Relaxed crystal structures

Tl2Au2P2Se6 (C2/m), relaxed in r2SCAN+rVV10:
{"group": "C2/m", "cell": {"a": 12.246, "b": 7.163, "c": 8.363, "beta": 121.59}, "sites": [["Tl", "4i", 0.2186, 0, 0.7731], ["Au", "4g", 0, 0.2673, 0], ["P", "4i", 0.4664, 0, 0.3463], ["Se", "4i", 0.2598, 0, 0.1826], ["Se", "8j", 0.0604, 0.2435, 0.3262]]}

LuMgPtTl (F-43m), relaxed in r2SCAN+rVV10:
{"group": "F-43m", "cell": {"a": 6.767}, "sites": [["Lu", "4a", 0, 0, 0], ["Tl", "4b", 0.5, 0.5, 0.5], ["Pt", "4c", 0.25, 0.25, 0.25], ["Mg", "4d", 0.75, 0.75, 0.75]]}

LiZrPdTl (F-43m), relaxed in r2SCAN+rVV10:
{"group": "F-43m", "cell": {"a": 6.519}, "sites": [["Zr", "4a", 0, 0, 0], ["Tl", "4b", 0.5, 0.5, 0.5], ["Pd", "4c", 0.25, 0.25, 0.25], ["Li", "4d", 0.75, 0.75, 0.75]]}

LiHfPdTl (F-43m), relaxed in r2SCAN+rVV10:
{"group": "F-43m", "cell": {"a": 6.482}, "sites": [["Hf", "4a", 0, 0, 0], ["Tl", "4b", 0.5, 0.5, 0.5], ["Pd", "4c", 0.25, 0.25, 0.25], ["Li", "4d", 0.75, 0.75, 0.75]]}
